Relaxed point defects in CsThCuTe3 (Cmcm)

Each is one defect in a periodic cell, named by the atoms that it adds and removes. Nearby atoms may have rearranged, and its site needn't be the most stable one. Unless it was free, the lattice is the bulk crystal's, which may come from another functional.

Te in place of one Cu atom (Cs8Cu7Te25Th8, charge +2, atomic moments summing to 0.6 μB), loosely relaxed in r2SCAN:
48
Lattice="6.7049 8.5494 0 4.4699 0 11.6946 11.1748 -8.5494 0" pbc="T T T"
Te 8.928 -6.455 0.687
Te 6.757 2.023 0.666
Te 2.259 2.105 0.72
Te 11.105 1.736 1.113
Cs 11.207 -4.192 2.812
Cs 4.565 4.273 2.814
Te 8.263 -1.131 2.938
Te 4.405 -1.009 2.918
Te 17.959 -0.978 2.931
Cu 2.256 0.588 2.881
Cu 6.382 0.716 2.891
Cu 16.001 0.763 2.905
Te 14.037 -1.011 2.966
Te 11.107 -0.355 3.007
Cs 13.289 4.206 3.008
Cs 8.913 4.424 3.003
Te 13.417 -6.42 5.037
Te 6.67 2.142 5.075
Te 15.726 2.173 5.097
Te 11.189 2.291 5.492
Th 8.924 0.123 5.847
Th 4.442 0.054 5.851
Th 13.469 0.137 5.893
Th 17.931 0.052 5.862
Te 11.2 -1.961 6.467
Te 6.719 -1.954 6.592
Te 15.651 -1.963 6.626
Te 8.947 6.531 6.64
Cs 15.615 4.223 8.536
Cs 13.429 -4.381 8.633
Cu 11.175 -0.53 8.72
Cs 6.726 4.156 8.706
Cu 6.689 -0.498 8.784
Cu 15.678 -0.51 8.814
Cu 20.12 -0.506 8.793
Te 8.944 1.031 8.759
Te 13.436 1.032 8.836
Te 4.468 1.054 8.772
Te 17.877 1.066 8.827
Cs 11.206 4.201 8.856
Te 11.067 -2.171 10.786
Te 15.683 -2.117 10.911
Te 20.183 -2.099 10.898
Te 13.418 6.485 10.91
Th 13.284 -0.233 11.613
Th 18.001 -0.119 11.628
Th 4.514 0.034 11.679
Th 8.904 0.003 11.68

Te in place of one Th atom (Cs8Cu8Te25Th7, charge -2), loosely relaxed in r2SCAN:
48
Lattice="6.7049 8.5494 0 4.4699 0 11.6946 11.1748 -8.5494 0" pbc="T T T"
Th 13.815 0.244 0.049
Te 1.985 1.865 0.661
Te 6.69 1.998 0.738
Te 11.251 2.073 0.762
Te 8.641 -5.901 1.045
Cs 8.857 4.457 2.709
Cs 15.558 -4.271 2.785
Te 17.745 -0.898 2.816
Cs 11.271 -4.138 2.895
Te 4.406 -0.975 2.943
Te 8.969 -1.023 2.919
Te 13.477 -0.935 2.918
Cu 6.701 0.511 2.916
Cu 2.163 0.568 2.935
Cu 11.189 0.556 2.909
Cu 15.522 0.825 2.954
Cs 6.5 -3.989 3.156
Te 13.44 -6.498 5.119
Te 6.674 2.029 5.077
Te 11.134 2.073 5.08
Te 15.652 2.162 5.201
Th 17.849 0.015 5.738
Th 8.947 -0.022 5.838
Th 13.414 0.05 5.842
Th 4.451 -0.066 5.881
Te 8.875 6.409 6.508
Te 6.745 -2.11 6.574
Te 11.232 -2.046 6.62
Te 15.633 -2.042 6.596
Cu 6.874 -0.653 8.748
Cu 20.019 -0.701 8.711
Cu 15.66 -0.509 8.74
Te 8.964 1.039 8.73
Te 17.974 0.992 8.705
Cs 6.588 4.004 8.654
Cu 11.226 -0.48 8.756
Te 4.488 0.771 8.844
Te 13.456 1.071 8.755
Cs 15.833 4.113 8.785
Cs 11.241 4.177 8.786
Cs 13.547 -4.388 9.02
Te 19.918 -2.323 10.843
Te 13.67 6.254 10.8
Te 11.259 -1.998 10.906
Te 15.861 -1.902 10.951
Te 21.75 -0.286 11.546
Th 8.798 -0.061 11.649
Th 13.511 0.016 11.684

Te in place of one Th atom (Cs8Cu8Te25Th7, charge -4), loosely relaxed in r2SCAN:
48
Lattice="6.7049 8.5494 0 4.4699 0 11.6946 11.1748 -8.5494 0" pbc="T T T"
Th 4.334 0.056 0.025
Th 8.997 0.052 0.011
Te 11.286 1.983 0.757
Te 2.328 2.113 0.837
Te 6.733 2.066 0.779
Te 8.735 -6.307 0.866
Cs 11.227 -4.237 2.702
Cs 8.931 4.581 2.668
Cs 6.647 -4.109 2.915
Te 8.998 -1.05 2.936
Te 17.873 -0.853 2.874
Cu 6.801 0.528 2.902
Te 4.513 -0.962 2.957
Te 13.409 -0.984 3.002
Cu 11.178 0.543 2.963
Cu 2.271 0.612 2.985
Cu 15.62 0.646 2.963
Cs 15.729 -4.081 3.259
Te 6.827 2.078 5.045
Te 13.461 -6.397 5.147
Te 11.151 2.136 5.077
Te 15.641 2.188 5.126
Th 17.91 0.056 5.711
Th 13.429 0.11 5.842
Th 8.993 -0.008 5.871
Th 4.522 0.071 5.907
Te 8.972 6.516 6.528
Te 6.752 -2.065 6.583
Te 15.607 -1.977 6.609
Te 11.256 -2.03 6.65
Cu 20.18 -0.309 8.483
Cs 6.652 4.158 8.476
Cu 6.835 -0.517 8.727
Te 17.873 1.014 8.735
Te 4.633 1.113 8.717
Te 9 1.098 8.75
Cu 15.576 -0.459 8.757
Cu 11.232 -0.447 8.769
Te 13.416 1.149 8.78
Cs 15.764 4.174 8.788
Cs 13.45 -4.493 8.979
Cs 11.108 4.319 9.014
Te 6.95 -2.136 10.825
Te 21.023 -1.095 10.761
Te 11.223 -1.965 10.924
Te 15.633 -2.009 10.881
Te 19.364 -3.217 11.574
Th 18.204 -0.147 11.665

Te in place of one Th atom (Cs8Cu8Te25Th7, charge -1, atomic moments summing to 0.6 μB), loosely relaxed in r2SCAN:
48
Lattice="6.7049 8.5494 0 4.4699 0 11.6946 11.1748 -8.5494 0" pbc="T T T"
Th 13.458 0.107 0.017
Te 2.158 1.962 0.729
Te 6.655 2.027 0.764
Te 11.12 2.092 0.774
Te 8.732 -6.305 0.855
Te 17.797 -0.895 2.818
Cs 11.157 -4.211 2.888
Cs 15.617 -4.137 2.894
Te 8.931 -1.031 2.911
Te 13.361 -1.007 2.922
Cu 6.701 0.518 2.929
Cu 11.138 0.536 2.911
Cs 8.859 4.455 2.852
Cs 6.634 -4.112 2.968
Te 4.453 -1.01 2.951
Cu 2.275 0.557 2.976
Cu 15.447 0.654 2.973
Te 13.443 -6.464 5.117
Te 6.684 2.057 5.084
Te 11.146 2.082 5.058
Te 15.597 2.131 5.128
Th 8.938 -0.006 5.839
Th 13.398 0.018 5.838
Th 17.865 0.035 5.77
Th 4.47 -0.036 5.902
Te 6.745 -2.127 6.529
Te 8.888 6.455 6.531
Te 11.193 -2.07 6.614
Te 15.647 -2.048 6.595
Cu 6.884 -0.655 8.686
Cu 20.039 -0.589 8.678
Cu 15.642 -0.507 8.748
Te 17.894 1.01 8.73
Cs 15.712 4.121 8.708
Cs 13.476 -4.454 8.833
Cu 11.196 -0.526 8.762
Te 8.967 1.013 8.757
Te 13.407 1.035 8.767
Cs 6.705 4.132 8.76
Cs 11.182 4.221 8.783
Te 4.524 0.885 8.852
Te 13.605 6.311 10.81
Te 11.225 -2.08 10.899
Te 15.685 -2.012 10.914
Te 20.154 -1.964 10.943
Th 8.877 -0.104 11.662
Th 13.402 0.006 11.686
Te 11.167 8.539 11.68

Te in place of one Th atom (Cs8Cu8Te25Th7, charge -3, atomic moments summing to 0.6 μB), loosely relaxed in r2SCAN:
48
Lattice="6.7049 8.5494 0 4.4699 0 11.6946 11.1748 -8.5494 0" pbc="T T T"
Th 8.959 0.041 0.005
Th 4.324 0.072 0.011
Te 11.322 1.949 0.742
Te 15.526 2.013 0.807
Te 6.749 2.084 0.787
Te 2.339 2.185 0.816
Cs 8.936 4.557 2.668
Cs 11.216 -4.239 2.762
Cs 6.677 -4.113 2.863
Te 8.992 -1.051 2.932
Te 17.905 -0.823 2.859
Cu 6.804 0.541 2.91
Te 13.39 -1.017 2.982
Te 4.518 -0.939 2.962
Cu 11.172 0.522 2.957
Cu 15.603 0.584 2.986
Cu 2.307 0.664 2.96
Cs 15.759 -4.073 3.311
Te 6.844 2.068 5.059
Te 11.164 2.127 5.055
Te 15.638 2.156 5.111
Te 13.448 -6.408 5.16
Th 17.915 0.045 5.72
Th 13.425 0.088 5.839
Th 9 -0.003 5.862
Th 4.538 0.082 5.911
Te 6.753 -2.052 6.572
Te 11.247 -2.026 6.638
Te 15.629 -1.973 6.634
Te 8.986 6.553 6.602
Cu 20.157 -0.249 8.538
Cs 6.668 4.146 8.538
Cu 6.825 -0.508 8.715
Te 17.831 1.028 8.744
Te 4.638 1.146 8.717
Te 9.005 1.092 8.736
Cs 13.417 -4.468 8.837
Cu 11.232 -0.453 8.766
Cu 15.576 -0.459 8.783
Te 13.409 1.137 8.775
Cs 15.722 4.199 8.784
Cs 11.136 4.32 9.003
Te 6.897 -2.096 10.831
Te 21.022 -0.963 10.831
Te 15.576 -2.076 10.865
Te 11.202 -1.982 10.918
Te 19.485 -3.133 11.615
Th 18.07 -0.239 11.622

Cs in place of one Te atom (Cs9Cu8Te23Th8, charge +1), loosely relaxed in r2SCAN:
48
Lattice="6.7049 8.5494 0 4.4699 0 11.6946 11.1748 -8.5494 0" pbc="T T T"
Th 6.7 8.478 0.025
Th 13.396 -0.05 0.079
Th 8.935 -0.012 0.075
Te 8.915 -6.556 0.811
Te 2.261 1.975 0.752
Te 6.709 2.019 0.813
Te 11.175 2.01 0.851
Cs 11.211 -4.185 2.352
Cs 6.725 -4.093 2.838
Cs 15.618 -4.163 2.909
Te 4.486 -1.034 2.94
Cu 2.221 0.514 2.942
Cs 8.886 4.447 2.871
Te 17.858 -1.031 2.983
Cu 6.715 0.515 2.973
Cu 15.645 0.508 2.983
Te 9 -1.031 3.061
Te 13.362 -1.019 3.088
Cu 11.175 0.549 3.05
Te 11.165 2.305 5.018
Te 13.408 -6.542 5.113
Te 6.663 2.09 5.095
Te 15.7 2.135 5.061
Th 4.519 -0.058 5.87
Th 17.839 -0.04 5.907
Th 9.007 0.244 5.927
Th 13.332 0.289 5.942
Cs 11.219 -3.504 6.112
Te 8.927 6.499 6.623
Te 6.921 -2.002 6.654
Te 15.42 -1.964 6.653
Cu 11.173 -0.38 7.931
Cs 6.644 4.194 8.685
Cs 11.189 4.209 8.743
Cu 20.107 -0.559 8.809
Cu 6.745 -0.515 8.822
Cu 15.597 -0.451 8.795
Te 4.479 0.952 8.791
Te 17.879 1.013 8.825
Te 8.86 1.156 8.844
Te 13.429 1.125 8.885
Cs 13.581 -4.564 9.14
Cs 15.559 4.054 9.181
Te 11.22 -1.908 10.545
Te 15.632 -2.043 10.907
Te 20.08 -2.109 10.957
Te 13.425 6.464 10.963
Th 8.969 -0.037 11.685

Cs in place of one Te atom (Cs9Cu8Te23Th8, charge +3), loosely relaxed in r2SCAN:
48
Lattice="6.7049 8.5494 0 4.4699 0 11.6946 11.1748 -8.5494 0" pbc="T T T"
Th 4.421 -0.118 0.047
Th 13.408 -0.017 0.016
Th 6.672 8.466 0.005
Th 8.986 -0.05 0.098
Te 8.918 -6.53 0.746
Te 2.236 1.967 0.698
Te 6.686 1.958 0.715
Te 11.18 2.015 0.846
Cs 11.247 -4.146 2.276
Cs 15.596 -4.133 2.705
Cs 8.884 4.411 2.83
Cs 6.67 -4.11 2.876
Cu 2.209 0.516 2.904
Cu 6.661 0.492 2.891
Cu 15.712 0.582 2.942
Te 4.436 -1.064 2.968
Te 17.857 -1.035 2.957
Cu 11.188 0.519 3.039
Te 8.987 -1.057 3.068
Te 13.43 -0.96 3.07
Te 6.481 2.18 4.947
Te 15.913 2.32 4.957
Te 13.409 -6.495 5.059
Te 11.153 2.084 5.166
Th 8.656 0.343 5.772
Th 13.718 0.475 5.763
Th 4.409 -0.083 5.883
Th 17.923 -0.047 5.875
Cs 11.359 -3.234 6.085
Te 6.863 -2.042 6.584
Te 15.438 -1.957 6.576
Te 8.901 6.418 6.618
Cu 20.097 -0.562 8.749
Cu 15.688 -0.468 8.719
Cs 6.672 4.141 8.724
Cu 6.688 -0.604 8.769
Te 4.481 0.938 8.772
Te 8.896 0.995 8.779
Te 13.413 1.021 8.795
Te 17.899 1.049 8.78
Cs 11.149 4.157 8.758
Cs 13.626 -4.607 9.116
Cs 15.521 4.002 9.17
Cu 11.162 0.001 9.483
Te 11.224 -2.123 10.902
Te 20.053 -2.095 10.905
Te 15.674 -2.035 10.855
Te 13.364 6.418 10.929

Cs in place of one Te atom (Cs9Cu8Te23Th8, charge +2, atomic moments summing to 0.4 μB), loosely relaxed in r2SCAN:
48
Lattice="6.7049 8.5494 0 4.4699 0 11.6946 11.1748 -8.5494 0" pbc="T T T"
Th 4.478 -0.044 0.009
Th 13.4 -0.035 0.038
Th 6.691 8.464 0.005
Th 8.939 -0.003 0.076
Te 2.236 1.985 0.712
Te 8.926 -6.558 0.8
Te 6.706 2.017 0.801
Te 11.168 2.026 0.829
Cs 11.216 -4.174 2.331
Cs 15.608 -4.153 2.843
Cs 6.709 -4.095 2.83
Cs 8.891 4.439 2.846
Te 4.473 -1.042 2.938
Cu 2.217 0.512 2.898
Te 8.991 -1.031 3.047
Te 17.856 -1.034 2.962
Cu 6.708 0.507 2.956
Cu 15.641 0.505 2.969
Cu 11.158 0.557 3.03
Te 13.362 -1 3.061
Te 15.753 2.178 5.021
Te 11.149 2.267 5.045
Te 13.411 -6.546 5.074
Te 6.631 2.111 5.059
Th 8.907 0.284 5.844
Th 13.445 0.362 5.836
Th 4.497 -0.076 5.864
Th 17.866 -0.055 5.882
Cs 11.33 -3.432 6.158
Te 6.941 -2.014 6.615
Te 15.4 -1.967 6.598
Te 8.921 6.479 6.615
Cu 15.631 -0.479 8.734
Cs 6.641 4.185 8.688
Cs 11.184 4.214 8.747
Cu 6.756 -0.552 8.786
Cu 20.094 -0.569 8.797
Te 4.495 0.926 8.774
Te 17.877 1.022 8.785
Te 8.891 1.113 8.799
Te 13.408 1.079 8.824
Cu 11.137 -0.194 8.866
Cs 13.613 -4.601 9.168
Cs 15.531 4.036 9.155
Te 11.215 -2.034 10.714
Te 20.07 -2.113 10.942
Te 15.624 -2.025 10.874
Te 13.422 6.454 10.939

Cs in place of one Th atom (Cs9Cu8Te24Th7, charge -3), loosely relaxed in r2SCAN:
48
Lattice="6.7049 8.5494 0 4.4699 0 11.6946 11.1748 -8.5494 0" pbc="T T T"
Th 13.48 -0.023 0.048
Cs 6.705 8.545 0
Te 6.756 2.066 0.776
Te 11.137 2.055 0.801
Te 2.555 2.228 0.91
Te 15.324 2.199 0.975
Cs 11.184 -4.285 2.814
Cs 8.91 4.456 2.828
Te 8.97 -1.086 2.912
Te 4.47 -1.044 2.852
Cu 6.746 0.466 2.872
Cu 11.16 0.517 2.937
Cs 6.604 -4.105 3.027
Cs 15.722 -4.066 3.008
Te 13.362 -1.069 2.993
Cu 15.55 0.532 3.05
Cu 2.296 0.584 3.008
Te 17.874 -1.015 3.144
Te 6.738 2.031 4.989
Te 13.423 -6.423 5.135
Te 11.145 2.074 5.073
Te 15.606 2.117 5.162
Th 4.447 -0.038 5.79
Th 8.933 -0.018 5.819
Th 13.415 0.027 5.872
Th 17.9 0.047 5.904
Te 6.743 -2.108 6.527
Te 11.201 -2.065 6.613
Te 8.924 6.428 6.558
Te 15.61 -2.025 6.707
Cu 6.785 -0.523 8.641
Te 4.473 1.026 8.552
Cu 20.064 -0.57 8.681
Te 8.986 1.072 8.697
Cs 6.612 4.063 8.677
Cs 15.749 4.115 8.658
Cu 11.19 -0.514 8.751
Cu 15.597 -0.458 8.824
Te 17.878 1.048 8.84
Te 13.375 1.1 8.779
Cs 13.441 -4.452 8.871
Cs 11.165 4.292 8.876
Te 7.024 -2.198 10.712
Te 19.792 -2.219 10.778
Te 15.593 -2.057 10.921
Te 11.21 -2.042 10.893
Th 8.865 0.034 11.643
Th 13.409 0.005 11.693

Cs in place of one Th atom (Cs9Cu8Te24Th7, charge -2, atomic moments summing to 0.7 μB), relaxed in r2SCAN:
48
Lattice="6.7049 8.5494 0 4.4699 0 11.6946 11.1748 -8.5494 0" pbc="T T T"
Cs 6.704 8.547 -0.001
Th 13.464 -0.004 0.068
Te 6.717 2.051 0.774
Te 11.148 2.055 0.811
Te 2.555 2.24 0.901
Te 15.325 2.217 0.982
Cs 11.177 -4.263 2.842
Te 4.459 -1.048 2.84
Cs 8.906 4.446 2.828
Te 8.97 -1.089 2.908
Cu 6.744 0.456 2.867
Cu 11.162 0.517 2.94
Cs 6.604 -4.109 3.033
Cs 15.728 -4.058 3.033
Te 13.375 -1.061 2.998
Cu 15.556 0.544 3.029
Cu 2.299 0.598 2.955
Te 17.884 -1.002 3.162
Te 6.73 2.013 4.994
Te 13.429 -6.453 5.125
Te 11.145 2.07 5.078
Te 15.617 2.109 5.162
Th 4.46 -0.046 5.764
Th 8.939 -0.024 5.812
Th 13.408 0.034 5.878
Th 17.885 0.054 5.929
Te 6.731 -2.096 6.529
Te 11.201 -2.061 6.608
Te 8.918 6.459 6.569
Te 15.616 -2.005 6.698
Te 4.463 1.006 8.533
Cu 20.052 -0.593 8.739
Cu 6.792 -0.533 8.664
Cu 11.19 -0.513 8.747
Te 8.977 1.069 8.695
Cs 6.615 4.065 8.656
Cs 15.749 4.116 8.654
Cu 15.602 -0.452 8.827
Te 13.378 1.098 8.781
Cs 11.166 4.272 8.848
Cs 13.443 -4.438 8.868
Te 17.888 1.054 8.852
Te 7.028 -2.208 10.711
Te 19.785 -2.24 10.786
Te 11.198 -2.045 10.88
Te 15.625 -2.046 10.919
Th 8.882 0.013 11.624
Th 13.408 0.005 11.692

Cu in place of one Te atom (Cs8Cu9Te23Th8, charge +1), loosely relaxed in r2SCAN:
48
Lattice="6.7049 8.5494 0 4.4699 0 11.6946 11.1748 -8.5494 0" pbc="T T T"
Th 13.408 -0.034 0.002
Te 8.954 -6.526 0.761
Te 2.269 1.995 0.765
Te 6.674 2.009 0.779
Te 11.172 2.031 0.776
Cs 6.686 -4.182 2.927
Cs 11.192 -4.212 2.926
Cs 15.619 -4.17 2.922
Te 8.958 -1.086 2.918
Te 17.859 -1.077 2.913
Te 13.396 -1.038 2.919
Cu 4.457 0.464 2.919
Cu 11.177 0.501 2.929
Cu 15.62 0.49 2.909
Cu 1.998 0.568 2.92
Cu 6.928 0.564 2.924
Cs 8.957 4.383 2.927
Te 13.456 -6.548 5.065
Te 6.683 2.01 5.072
Te 11.158 2.037 5.077
Te 15.649 2.032 5.057
Th 8.953 -0.049 5.843
Th 13.41 -0.034 5.849
Th 4.484 -0.117 5.855
Th 17.871 -0.041 5.856
Te 6.713 -2.148 6.585
Te 11.176 -2.103 6.648
Te 15.64 -2.105 6.635
Te 8.953 6.398 6.561
Cu 20.142 -0.604 8.721
Te 4.49 0.95 8.738
Cs 13.428 -4.431 8.78
Cu 6.699 -0.631 8.768
Cu 11.151 -0.589 8.816
Cu 15.648 -0.544 8.771
Te 8.913 0.951 8.808
Te 13.384 0.976 8.777
Te 17.914 0.97 8.778
Cs 6.699 4.137 8.769
Cs 11.168 4.099 8.77
Cs 15.66 4.083 8.755
Te 15.65 -2.091 10.915
Te 20.112 -2.102 10.899
Te 11.177 -2.136 10.976
Te 13.409 6.411 10.956
Th 8.948 -0.118 11.682
Th 13.422 -0.034 11.685
Th 11.164 8.499 11.693

Cu in place of one Te atom (Cs8Cu9Te23Th8, charge +3), relaxed in r2SCAN:
48
Lattice="6.7049 8.5494 0 4.4699 0 11.6946 11.1748 -8.5494 0" pbc="T T T"
Th 13.352 0.026 0.013
Th 8.887 -0.059 0.05
Te 2.199 1.916 0.573
Te 8.959 -6.534 0.719
Te 11.058 2.043 0.783
Te 6.269 1.715 1.272
Cu 3.96 1.371 2.462
Cu 1.612 0.632 2.699
Cs 6.733 -4.269 2.921
Cs 11.275 -4.243 2.856
Te 9.13 -1.19 2.945
Te 17.744 -1.108 2.916
Te 13.384 -0.97 2.941
Cu 15.57 0.558 2.905
Cs 15.571 -3.914 3.031
Cu 11.199 0.556 2.958
Cs 8.889 4.324 3.013
Cu 7.391 0.594 3.227
Te 13.75 -6.751 4.738
Te 11.2 2.041 5.128
Te 15.752 2.043 5.08
Te 6.825 1.959 5.275
Th 9.098 -0.144 5.849
Th 13.473 0.024 5.88
Th 17.932 -0.037 5.851
Th 4.652 -0.152 6.044
Te 9.023 6.433 6.52
Te 6.813 -2.223 6.612
Te 15.708 -2.04 6.632
Te 11.315 -2.122 6.678
Cu 20.158 -0.602 8.701
Te 17.952 0.985 8.742
Cs 15.704 4.016 8.747
Cs 11.129 4.071 8.693
Cs 6.691 4.156 8.709
Cs 13.485 -4.426 8.835
Cu 6.725 -0.675 8.766
Cu 11.186 -0.606 8.842
Cu 15.662 -0.524 8.792
Te 4.508 0.948 8.782
Te 8.939 0.947 8.758
Te 13.376 0.985 8.849
Te 19.995 -2.132 10.869
Te 15.594 -2.035 10.948
Te 13.304 6.286 10.902
Te 11.169 -2.185 10.986
Th 8.838 -0.262 11.43
Th 11.038 8.377 11.676

Cu in place of one Te atom (Cs8Cu9Te23Th8, charge -1), loosely relaxed in r2SCAN:
48
Lattice="6.7049 8.5494 0 4.4699 0 11.6946 11.1748 -8.5494 0" pbc="T T T"
Th 8.933 -0.011 0.063
Th 4.478 -0.023 0.286
Te 8.921 -6.467 0.738
Te 2.191 2.067 0.775
Te 6.768 2.072 0.84
Te 11.192 2.082 0.788
Cs 11.163 -4.172 2.905
Cs 15.641 -4.182 2.923
Cs 6.664 -4.009 2.935
Te 13.398 -1.013 2.92
Te 17.807 -0.998 2.853
Cu 4.479 -0.672 2.918
Cu 2.302 0.336 2.913
Cu 6.662 0.315 2.928
Cu 15.605 0.538 2.898
Cs 8.986 4.541 2.938
Te 9.029 -0.994 2.993
Cu 11.213 0.57 2.954
Te 13.356 -6.488 5.025
Te 6.754 2.075 5.037
Te 11.182 2.104 5.112
Te 15.628 2.074 5.052
Th 4.474 -0.027 5.551
Th 17.882 -0.019 5.786
Th 8.931 0.026 5.943
Th 13.407 0.005 5.863
Te 8.946 6.454 6.548
Te 6.697 -2.085 6.584
Te 15.642 -2.077 6.622
Te 11.186 -2.072 6.653
Te 4.455 0.933 8.61
Cu 20.085 -0.567 8.725
Te 17.874 1.003 8.735
Cs 6.718 4.094 8.745
Cs 13.421 -4.429 8.773
Cu 6.697 -0.583 8.773
Cu 11.206 -0.546 8.807
Cu 15.65 -0.527 8.77
Te 13.418 1.008 8.803
Cs 11.179 4.149 8.783
Cs 15.639 4.177 8.786
Te 8.94 0.933 8.924
Te 15.65 -2.071 10.92
Te 20.09 -2.073 10.892
Te 11.172 -2.085 10.982
Te 13.418 6.471 10.965
Th 4.471 0.02 11.591
Th 17.873 0.004 11.675

Cu in place of one Te atom (Cs8Cu9Te23Th8, charge +2, atomic moments summing to 0.5 μB), loosely relaxed in r2SCAN:
48
Lattice="6.7049 8.5494 0 4.4699 0 11.6946 11.1748 -8.5494 0" pbc="T T T"
Th 13.396 -0.005 0.004
Th 6.673 8.455 0.013
Te 8.986 -6.528 0.746
Te 2.338 1.914 0.789
Te 11.123 2.041 0.776
Te 6.51 1.892 0.937
Cu 4.393 0.874 2.736
Cs 6.707 -4.248 2.918
Cs 11.21 -4.201 2.901
Cs 15.588 -4.056 2.943
Te 8.946 -1.099 2.923
Te 17.831 -1.099 2.933
Te 13.391 -1 2.927
Cu 1.914 0.531 2.895
Cu 11.155 0.517 2.931
Cu 15.623 0.522 2.91
Cs 8.905 4.324 2.944
Cu 6.909 0.529 3.079
Te 13.56 -6.603 4.973
Te 11.151 2.037 5.088
Te 15.684 2.046 5.067
Te 6.696 2.004 5.158
Th 8.992 -0.081 5.835
Th 4.532 -0.129 5.925
Th 13.427 -0.006 5.856
Th 17.891 -0.025 5.866
Te 8.978 6.421 6.549
Te 6.738 -2.164 6.585
Te 11.219 -2.101 6.647
Te 15.667 -2.066 6.636
Cu 20.17 -0.596 8.717
Cs 11.138 4.088 8.718
Cs 15.679 4.054 8.726
Cs 13.462 -4.424 8.766
Cu 6.72 -0.648 8.766
Cu 11.16 -0.596 8.821
Cu 15.656 -0.521 8.781
Te 4.52 0.952 8.765
Te 8.92 0.959 8.791
Te 13.372 0.99 8.796
Te 17.944 0.985 8.765
Cs 6.695 4.169 8.766
Te 11.194 -2.186 10.947
Te 15.639 -2.073 10.919
Te 20.091 -2.101 10.897
Te 13.363 6.344 10.924
Th 8.92 -0.236 11.555
Th 13.4 -0.045 11.691

Cu in place of one Te atom (Cs8Cu9Te23Th8, charge -2, atomic moments summing to 0.4 μB), loosely relaxed in r2SCAN:
48
Lattice="6.7049 8.5494 0 4.4699 0 11.6946 11.1748 -8.5494 0" pbc="T T T"
Th 8.927 0.011 0.08
Th 4.474 -0.069 0.421
Te 8.921 -6.467 0.733
Te 2.184 2.072 0.734
Te 6.761 2.094 0.797
Te 11.201 2.089 0.797
Te 17.806 -0.998 2.835
Cs 11.15 -4.154 2.895
Cs 15.652 -4.206 2.915
Cs 6.645 -3.966 2.939
Te 13.404 -1.011 2.927
Cu 4.467 -0.839 2.916
Cu 2.348 0.345 2.898
Cu 6.569 0.377 2.933
Cu 15.612 0.532 2.891
Cs 8.999 4.564 2.941
Te 9.013 -0.961 3.012
Cu 11.212 0.574 2.964
Te 13.364 -6.483 5.044
Te 15.627 2.071 5.049
Te 6.763 2.085 5.098
Te 11.191 2.098 5.13
Th 4.477 -0.08 5.411
Th 17.901 -0.013 5.764
Th 13.411 0.016 5.867
Th 8.919 0.047 5.986
Te 8.934 6.465 6.542
Te 6.707 -2.069 6.58
Te 11.195 -2.056 6.639
Te 15.638 -2.059 6.616
Te 4.446 0.894 8.56
Cu 20.062 -0.584 8.728
Te 17.874 1.009 8.728
Cs 6.715 4.057 8.733
Cs 13.439 -4.437 8.77
Cu 6.693 -0.6 8.79
Cu 11.232 -0.544 8.803
Cu 15.651 -0.517 8.771
Te 13.43 1.023 8.804
Cs 11.167 4.15 8.77
Cs 15.648 4.196 8.809
Te 8.947 0.902 8.976
Te 15.645 -2.063 10.918
Te 20.081 -2.076 10.897
Te 11.196 -2.063 10.987
Te 13.413 6.466 10.98
Th 4.484 0.026 11.551
Th 17.874 0.009 11.672

Cu in place of one Th atom (Cs8Cu9Te24Th7, charge -3), relaxed in r2SCAN:
48
Lattice="6.7049 8.5494 0 4.4699 0 11.6946 11.1748 -8.5494 0" pbc="T T T"
Th 4.296 -0.001 0.028
Te 6.738 2.041 0.747
Te 11.16 2.06 0.75
Te 8.835 -6.381 0.755
Cu 16.461 -0.241 0.786
Te 2.398 2.198 0.805
Cs 11.228 -4.264 2.801
Te 17.969 -0.836 2.766
Cs 8.92 4.503 2.762
Cs 6.67 -4.127 2.892
Cs 15.758 -4.063 2.871
Te 8.992 -1.069 2.908
Te 13.384 -1.016 2.9
Cu 6.801 0.51 2.891
Cu 11.164 0.523 2.9
Te 4.513 -0.962 2.992
Cu 15.511 0.63 2.974
Cu 2.359 0.678 2.952
Te 6.765 2.052 5.049
Te 11.182 2.064 5.046
Te 13.473 -6.429 5.148
Te 15.645 2.098 5.103
Th 17.938 -0.014 5.685
Th 8.96 -0.012 5.841
Th 13.436 0 5.811
Th 4.5 0.03 6.004
Te 6.767 -2.105 6.547
Te 11.223 -2.077 6.591
Te 15.676 -2.053 6.58
Te 8.932 6.448 6.554
Cu 6.809 -0.608 8.73
Cu 20.142 -0.557 8.699
Cu 11.217 -0.537 8.739
Cu 15.642 -0.513 8.727
Te 8.998 1.012 8.741
Te 13.419 1.044 8.729
Te 17.893 1.004 8.664
Cs 13.508 -4.503 8.811
Cs 15.709 4.17 8.803
Te 4.532 0.853 8.884
Cs 6.699 4.06 8.896
Cs 11.207 4.259 8.871
Te 11.206 -2.051 10.903
Te 20.084 -2.051 10.912
Te 15.653 -2.033 10.882
Te 13.542 6.402 10.878
Th 17.965 0.04 11.613
Th 13.394 -0.002 11.672

Cu in place of one Th atom (Cs8Cu9Te24Th7, charge -2, atomic moments summing to 0.7 μB), loosely relaxed in r2SCAN:
48
Lattice="6.7049 8.5494 0 4.4699 0 11.6946 11.1748 -8.5494 0" pbc="T T T"
Th 4.337 0.026 0.025
Te 8.845 -6.382 0.755
Cu 16.473 -0.23 0.78
Te 6.725 2.059 0.754
Te 11.157 2.072 0.753
Te 2.389 2.201 0.791
Te 18 -0.804 2.749
Cs 11.217 -4.246 2.83
Cs 8.915 4.48 2.808
Cs 6.673 -4.143 2.896
Cs 15.762 -4.042 2.876
Te 8.983 -1.067 2.905
Te 13.383 -1.011 2.904
Cu 6.795 0.513 2.881
Cu 11.161 0.527 2.895
Cu 2.387 0.704 2.912
Te 4.509 -0.969 2.971
Cu 15.51 0.633 2.969
Te 6.745 2.05 5.043
Te 11.186 2.074 5.039
Te 13.474 -6.444 5.143
Te 15.65 2.096 5.106
Th 17.919 -0.024 5.7
Th 8.969 -0.005 5.824
Th 13.431 0.001 5.814
Th 4.496 0.016 5.971
Te 6.764 -2.105 6.549
Te 11.22 -2.081 6.6
Te 15.669 -2.063 6.584
Te 8.935 6.444 6.557
Cu 6.834 -0.635 8.747
Cu 20.163 -0.589 8.73
Cu 11.211 -0.537 8.745
Cu 15.649 -0.513 8.73
Te 8.988 1.018 8.738
Te 13.414 1.038 8.731
Te 17.918 0.988 8.672
Cs 13.508 -4.488 8.825
Cs 15.707 4.15 8.788
Cs 11.195 4.242 8.839
Te 4.554 0.806 8.904
Cs 6.69 4.084 8.868
Te 11.166 -2.056 10.897
Te 20.09 -2.062 10.934
Te 15.658 -2.034 10.882
Te 13.496 6.44 10.873
Th 17.956 0.045 11.632
Th 13.395 -0.003 11.672
